Relaxed structures: Fm-3m Pt(100) on Pca21 Bi2MoO6(110)

12 cells of Pt(100) on 1 of Bi2MoO6(110), with [011] along [001]; the film is strained by +2.3% and −1.7% in the plane and −0.5% along its normal. The learned potential PET-MAD placed the film on the substrate, for up to three pairs of terminations. DFT then relaxed up to 6 Å on each side of the interface, with the rest of the substrate held and the rest of the film rigid, and the same atoms of each slab alone.

The interface (Bi32Mo16O96Pt72), relaxed in r2SCAN+rVV10:
216
Lattice="5.4732 0 0 0 17.0845 0 0 0 46.08" pbc="T T F"
O 0.697 9.064 6.984
O 3.95 1.252 7.325
O 3.897 10.589 7.491
Bi 2.597 7.65 7.575
Bi 2.861 15.904 7.644
O 0.594 2.971 7.794
O 0.784 16.944 8.031
O 1.363 6.086 8.219
Mo 5.331 9.983 8.248
Mo 5.38 1.454 8.292
O 4.263 14.313 8.282
O 3.959 6.138 8.442
O 1.613 14.321 8.373
Bi 2.696 4.416 8.955
O 0.618 11.402 9.044
O 1.978 8.911 9.241
Bi 2.899 12.709 9.15
O 4.657 8.853 9.493
O 1.846 1.679 9.712
O 3.302 16.394 9.684
Bi 0.114 15.009 9.82
O 4.658 1.554 9.958
Bi 5.405 6.489 10.039
O 1.545 4.79 10.738
Mo 2.803 0.761 10.829
O 4.232 4.694 10.766
O 4.356 13.387 10.822
O 3.235 7.248 10.884
Mo 2.844 9.025 10.861
O 3.429 10.749 10.934
O 1.617 13.361 10.908
Bi 0.113 11.794 11.67
Bi 5.464 3.138 11.844
O 1.579 17.007 11.791
O 3.255 2.133 11.949
O 1.462 9.11 11.949
O 4.285 16.804 12.31
Bi 2.745 5.552 12.469
O 0.512 6.678 12.555
O 4.203 8.818 12.581
Bi 2.813 14.094 12.668
O 0.602 14.977 13.185
O 1.545 3.982 13.428
O 4.35 12.475 13.423
O 4.282 3.95 13.523
Mo 0.102 8.211 13.517
O 1.613 12.45 13.497
Mo 0.102 16.736 13.511
O 0.512 1.454 13.678
Bi 2.755 2.344 14.251
O 0.602 9.807 14.326
O 2.032 7.604 14.454
Bi 2.813 10.823 14.451
O 2.032 16.649 14.624
O 4.769 7.452 14.907
Bi 0.076 13.278 15.08
O 4.769 16.496 15.077
O 3.339 14.294 15.205
Bi 0.018 4.673 15.279
O 3.249 5.562 15.853
O 1.545 3.067 16.007
Mo 2.839 7.365 16.02
O 4.35 11.651 16.034
Mo 2.839 15.89 16.014
O 4.282 3.034 16.103
O 1.613 11.626 16.108
O 3.339 9.124 16.346
Bi 0.076 10.007 16.863
O 1.467 15.283 16.95
O 3.249 0.339 16.976
Bi 0.018 1.394 17.06
O 1.467 7.279 17.131
O 4.203 15.068 17.585
Bi 2.755 3.869 17.657
O 0.512 4.924 17.741
O 4.203 7.063 17.767
Bi 2.813 12.34 17.853
O 0.602 13.223 18.371
O 1.545 2.228 18.613
O 4.35 10.721 18.608
O 4.282 2.196 18.709
Mo 0.102 6.457 18.703
O 1.613 10.696 18.683
Mo 0.102 14.982 18.697
O 0.512 16.785 18.864
Bi 2.755 0.59 19.437
O 0.602 8.053 19.511
O 2.032 5.85 19.64
Bi 2.813 9.069 19.636
O 2.032 14.895 19.81
O 4.769 5.697 20.092
Bi 0.076 11.524 20.266
O 4.769 14.742 20.262
O 3.339 12.54 20.391
Bi 0.018 2.919 20.465
O 3.249 3.808 21.039
O 1.545 1.313 21.193
Mo 2.839 5.611 21.205
O 4.35 9.897 21.219
Mo 2.839 14.135 21.199
O 4.282 1.28 21.289
O 1.613 9.872 21.294
O 3.339 7.37 21.532
Bi 0.074 8.243 22.034
O 1.457 13.537 22.106
O 3.268 15.632 22.214
O 1.487 5.506 22.321
Bi 0.029 16.79 22.302
O 4.2 13.206 22.765
Bi 2.735 2.123 22.865
O 0.579 3.119 22.884
O 4.249 5.393 22.951
Bi 2.874 10.55 23.013
O 1.601 0.47 23.817
O 4.39 9.002 23.779
O 0.851 11.657 23.836
Mo 5.458 4.526 23.895
O 1.608 8.966 23.859
Mo 0.037 13.248 23.941
O 4.372 0.442 24.1
O 0.618 14.969 24.094
Bi 2.765 15.905 24.686
O 0.797 5.747 24.888
Bi 2.858 7.339 24.876
O 4.438 3.643 25.044
O 1.86 3.108 25.241
Bi 0.204 9.631 25.53
O 3.144 10.817 25.514
O 4.657 13.067 25.48
Bi 0.09 1.071 25.863
O 2.111 13.567 25.903
O 4.33 8.089 26.29
O 1.506 16.568 26.3
O 1.506 8.063 26.366
O 3.17 5.465 26.531
Mo 2.812 3.735 26.594
Mo 2.874 12.138 26.65
O 4.315 16.617 26.955
O 3.988 2.529 27.292
Bi 0.313 14.927 27.258
Bi 0.095 6.625 27.361
O 1.474 11.505 27.564
O 1.511 3.681 27.912
O 4.145 12.192 28.01
Pt 3.966 16.639 29.057
Pt 1.372 2.093 29.312
Pt 4.144 2.244 29.323
Pt 1.3 16.493 29.348
Pt 1.422 10.598 29.402
Pt 4.166 10.606 29.426
Pt 4.097 13.835 29.399
Pt 1.488 5.165 29.527
Pt 1.468 7.908 29.479
Pt 4.18 7.879 29.473
Pt 1.414 13.75 29.545
Pt 4.192 5.099 29.576
Pt 0.036 0.849 31.314
Pt 2.813 0.822 31.282
Pt 0.043 12.241 31.324
Pt 2.794 12.228 31.331
Pt 2.825 15.18 31.34
Pt 0.078 3.611 31.38
Pt 2.802 3.591 31.395
Pt 0.074 9.394 31.407
Pt 2.806 9.394 31.409
Pt 0.027 15.157 31.371
Pt 0.096 6.518 31.456
Pt 2.816 6.521 31.459
Pt 1.443 2.22 33.313
Pt 4.18 2.235 33.335
Pt 1.447 5.067 33.331
Pt 4.186 5.084 33.336
Pt 1.445 7.979 33.333
Pt 4.182 7.976 33.331
Pt 1.436 10.846 33.33
Pt 4.177 10.85 33.314
Pt 1.441 13.675 33.292
Pt 4.173 13.678 33.284
Pt 1.436 16.51 33.294
Pt 4.169 16.524 33.304
Pt 0.074 0.842 35.257
Pt 2.811 0.842 35.257
Pt 0.074 3.69 35.257
Pt 2.811 3.69 35.257
Pt 0.074 6.537 35.257
Pt 2.811 6.537 35.257
Pt 0.074 9.385 35.257
Pt 2.811 9.385 35.257
Pt 0.074 12.232 35.257
Pt 2.811 12.232 35.257
Pt 0.074 15.079 35.257
Pt 2.811 15.079 35.257
Pt 1.443 2.266 37.206
Pt 4.18 2.266 37.206
Pt 1.443 5.114 37.206
Pt 4.18 5.114 37.206
Pt 1.443 7.961 37.206
Pt 4.18 7.961 37.206
Pt 1.443 10.809 37.206
Pt 4.18 10.809 37.206
Pt 1.443 13.656 37.206
Pt 4.18 13.656 37.206
Pt 1.443 16.503 37.206
Pt 4.18 16.503 37.206
Pt 0.076 0.845 39.107
Pt 2.813 0.845 39.107
Pt 0.076 3.692 39.107
Pt 2.813 3.692 39.107
Pt 0.076 6.54 39.107
Pt 2.813 6.54 39.107
Pt 0.076 9.387 39.107
Pt 2.813 9.387 39.107
Pt 0.076 12.235 39.107
Pt 2.813 12.235 39.107
Pt 0.076 15.082 39.107
Pt 2.813 15.082 39.107

The strained slab of Fm-3m Pt(100) alone (Pt72), relaxed in r2SCAN+rVV10:
72
Lattice="5.4732 0 0 0 17.0845 0 0 0 23.04" pbc="T T F"
Pt 1.442 2.268 6.713
Pt 4.179 2.268 6.713
Pt 1.442 5.115 6.713
Pt 4.179 5.115 6.713
Pt 1.442 7.965 6.713
Pt 4.179 7.964 6.713
Pt 1.442 10.81 6.712
Pt 4.179 10.811 6.712
Pt 1.442 13.658 6.712
Pt 4.179 13.658 6.712
Pt 1.442 16.507 6.712
Pt 4.179 16.506 6.712
Pt 0.074 0.844 8.612
Pt 2.81 0.844 8.612
Pt 0.074 3.691 8.612
Pt 2.811 3.691 8.612
Pt 0.074 6.539 8.611
Pt 2.811 6.539 8.611
Pt 0.074 9.387 8.612
Pt 2.81 9.387 8.612
Pt 0.074 12.234 8.611
Pt 2.81 12.234 8.611
Pt 0.074 15.081 8.61
Pt 2.81 15.081 8.61
Pt 1.442 2.267 10.548
Pt 4.178 2.267 10.548
Pt 1.442 5.115 10.547
Pt 4.178 5.115 10.548
Pt 1.442 7.962 10.548
Pt 4.178 7.962 10.548
Pt 1.442 10.809 10.548
Pt 4.178 10.809 10.548
Pt 1.442 13.656 10.547
Pt 4.178 13.656 10.547
Pt 1.442 16.503 10.548
Pt 4.178 16.503 10.548
Pt 0.073 0.842 12.492
Pt 2.81 0.842 12.492
Pt 0.073 3.69 12.492
Pt 2.81 3.69 12.492
Pt 0.073 6.537 12.492
Pt 2.81 6.537 12.492
Pt 0.073 9.385 12.492
Pt 2.81 9.385 12.492
Pt 0.073 12.232 12.492
Pt 2.81 12.232 12.492
Pt 0.073 15.079 12.492
Pt 2.81 15.079 12.492
Pt 1.442 2.266 14.441
Pt 4.179 2.266 14.441
Pt 1.442 5.114 14.441
Pt 4.179 5.114 14.441
Pt 1.442 7.961 14.441
Pt 4.179 7.961 14.441
Pt 1.442 10.809 14.441
Pt 4.179 10.809 14.441
Pt 1.442 13.656 14.441
Pt 4.179 13.656 14.441
Pt 1.442 16.503 14.441
Pt 4.179 16.503 14.441
Pt 0.075 0.845 16.342
Pt 2.812 0.845 16.342
Pt 0.075 3.692 16.342
Pt 2.812 3.692 16.342
Pt 0.075 6.54 16.342
Pt 2.812 6.54 16.342
Pt 0.075 9.387 16.342
Pt 2.812 9.387 16.342
Pt 0.075 12.234 16.342
Pt 2.812 12.234 16.342
Pt 0.075 15.082 16.342
Pt 2.812 15.082 16.342

The interface (Bi32Mo16O96Pt72), relaxed in r2SCAN+rVV10:
216
Lattice="5.4732 0 0 0 17.0845 0 0 0 46.08" pbc="T T F"
O 1.805 2.873 6.94
O 1.333 10.657 7.212
O 4.07 1.402 7.448
Bi 0.335 16.858 7.548
Bi 0.067 8.243 7.744
O 3.534 12.231 7.858
Mo 2.729 2.27 8.238
O 3.454 9.214 8.27
O 1.478 6.676 8.404
Mo 2.614 10.861 8.363
O 4.325 6.662 8.506
O 1.589 15.297 8.452
O 4.453 15.603 8.513
O 1.447 1.08 8.978
O 3.134 3.727 9.181
Bi 0.144 13.782 9.181
Bi 0.145 5.052 9.286
O 0.622 8.838 9.722
Bi 2.816 7.371 9.923
O 1.664 11.3 9.863
O 4.088 1.37 10.066
O 4.311 10.909 10.124
Bi 2.829 15.921 10.168
O 0.656 3.071 10.9
O 1.565 5.706 10.912
O 1.555 14.162 10.937
O 4.313 14.228 10.89
O 0.536 16.68 10.884
O 4.324 5.653 11.008
Mo 0.134 10.173 11.009
Mo 0.053 1.351 11.066
Bi 2.773 4.098 11.753
O 2.004 9.34 11.995
Bi 2.791 12.569 11.972
O 0.561 11.595 12.07
O 2.045 1.321 12.157
O 4.746 9.188 12.22
Bi 0.076 15.032 12.605
O 4.786 1.287 12.675
O 3.339 16.048 12.73
Bi 0.018 6.427 12.804
O 3.249 7.316 13.378
Mo 2.839 0.559 13.538
O 1.545 4.821 13.532
Mo 2.839 9.119 13.544
O 4.282 4.788 13.628
O 1.613 13.38 13.633
O 4.35 13.405 13.558
O 3.339 10.878 13.871
Bi 0.076 11.761 14.388
O 3.249 2.093 14.5
O 1.467 17.037 14.474
Bi 0.018 3.148 14.584
O 1.467 9.033 14.656
O 4.203 16.822 15.11
Bi 2.755 5.623 15.181
O 0.512 6.678 15.266
O 4.203 8.818 15.292
Bi 2.813 14.094 15.378
O 0.602 14.977 15.895
O 1.545 3.982 16.138
O 4.35 12.475 16.133
O 4.282 3.95 16.234
Mo 0.102 8.211 16.227
O 1.613 12.45 16.208
Mo 0.102 16.736 16.221
O 0.512 1.454 16.388
Bi 2.755 2.344 16.962
O 0.602 9.807 17.036
O 2.032 7.604 17.165
Bi 2.813 10.823 17.161
O 2.032 16.649 17.335
O 4.769 7.452 17.617
Bi 0.076 13.278 17.791
O 4.769 16.496 17.787
O 3.339 14.294 17.916
Bi 0.018 4.673 17.99
O 3.249 5.562 18.563
O 1.545 3.067 18.718
Mo 2.839 7.365 18.73
O 4.35 11.651 18.744
Mo 2.839 15.89 18.724
O 4.282 3.034 18.814
O 1.613 11.626 18.818
O 3.339 9.124 19.056
Bi 0.076 10.007 19.573
O 3.249 0.339 19.686
O 1.467 15.283 19.66
Bi 0.018 1.394 19.77
O 1.467 7.279 19.842
O 4.203 15.068 20.296
Bi 2.755 3.869 20.367
O 0.512 4.924 20.451
O 4.203 7.063 20.477
Bi 2.813 12.34 20.564
O 0.602 13.223 21.081
O 1.545 2.228 21.324
O 4.35 10.721 21.319
O 4.282 2.196 21.419
Mo 0.102 6.457 21.413
O 1.613 10.696 21.393
Mo 0.102 14.982 21.407
O 0.512 16.785 21.574
Bi 2.761 0.588 22.146
O 0.644 8.008 22.26
Bi 2.814 9.144 22.416
O 1.947 5.667 22.515
O 1.97 14.902 22.718
O 4.737 5.699 22.772
O 4.736 14.715 22.939
Bi 0.031 11.586 22.973
O 3.334 12.499 22.967
Bi 0.07 2.905 23.137
O 1.594 1.346 23.885
O 4.303 1.294 23.965
O 3.482 3.888 24.001
Mo 2.9 5.607 23.998
O 4.375 9.948 23.97
Mo 2.844 13.991 23.961
O 3.369 7.391 24.168
O 1.659 9.888 24.193
Bi 0.015 8.251 24.792
O 1.561 13.248 24.936
Bi 0.077 16.765 24.977
O 3.415 15.275 25.087
O 1.726 5.494 25.324
O 4.455 12.716 25.259
Bi 2.886 1.992 25.625
O 0.377 3.133 25.601
O 4.639 5.849 25.839
Bi 2.844 10.511 25.926
O 1.546 0.442 26.4
O 4.211 8.885 26.41
O 4.22 0.429 26.478
Mo 0.004 13.244 26.621
Mo 0.045 4.504 26.652
O 0.421 14.957 26.659
O 1.533 9.01 26.995
O 1.185 12.018 27.246
Bi 2.95 7.271 27.291
Bi 2.801 16.075 27.41
O 4.147 3.866 27.595
O 4.201 13.171 27.948
O 1.325 4.638 27.987
Pt 1.163 9.059 29.086
Pt 4.045 11.585 29.336
Pt 1.344 11.748 29.319
Pt 1.273 6.255 29.431
Pt 3.963 8.897 29.373
Pt 1.384 0.305 29.529
Pt 4.143 0.331 29.538
Pt 1.364 3.042 29.457
Pt 4.091 3.023 29.452
Pt 4.073 6.159 29.567
Pt 1.397 14.6 29.623
Pt 4.168 14.667 29.596
Pt 0.017 10.317 31.299
Pt 2.709 10.345 31.337
Pt 2.707 4.67 31.362
Pt 5.46 4.659 31.367
Pt 0.017 7.596 31.372
Pt 2.694 7.575 31.402
Pt 0.008 13.076 31.423
Pt 2.753 13.098 31.41
Pt 0.006 1.829 31.454
Pt 2.743 1.825 31.45
Pt 0.02 16.029 31.509
Pt 2.769 16.025 31.505
Pt 1.369 6.104 33.322
Pt 4.11 6.098 33.331
Pt 1.368 8.945 33.34
Pt 4.109 8.929 33.324
Pt 4.118 11.717 33.344
Pt 1.381 0.397 33.37
Pt 4.117 0.404 33.372
Pt 1.375 3.277 33.355
Pt 4.107 3.272 33.367
Pt 1.381 11.733 33.366
Pt 1.388 14.579 33.369
Pt 4.122 14.564 33.364
Pt 0.01 1.805 35.293
Pt 2.747 1.805 35.293
Pt 0.01 4.652 35.293
Pt 2.747 4.652 35.293
Pt 0.01 7.5 35.293
Pt 2.747 7.5 35.293
Pt 0.01 10.347 35.293
Pt 2.747 10.347 35.293
Pt 0.01 13.194 35.293
Pt 2.747 13.194 35.293
Pt 0.01 16.042 35.293
Pt 2.747 16.042 35.293
Pt 1.379 0.381 37.242
Pt 4.116 0.381 37.242
Pt 1.379 3.229 37.242
Pt 4.116 3.229 37.242
Pt 1.379 6.076 37.242
Pt 4.116 6.076 37.242
Pt 1.379 8.924 37.242
Pt 4.116 8.924 37.242
Pt 1.379 11.771 37.242
Pt 4.116 11.771 37.242
Pt 1.379 14.618 37.242
Pt 4.116 14.618 37.242
Pt 0.012 1.807 39.143
Pt 2.749 1.807 39.143
Pt 0.012 4.655 39.143
Pt 2.749 4.655 39.143
Pt 0.012 7.502 39.143
Pt 2.749 7.502 39.143
Pt 0.012 10.35 39.143
Pt 2.749 10.35 39.143
Pt 0.012 13.197 39.143
Pt 2.749 13.197 39.143
Pt 0.012 16.044 39.143
Pt 2.749 16.044 39.143
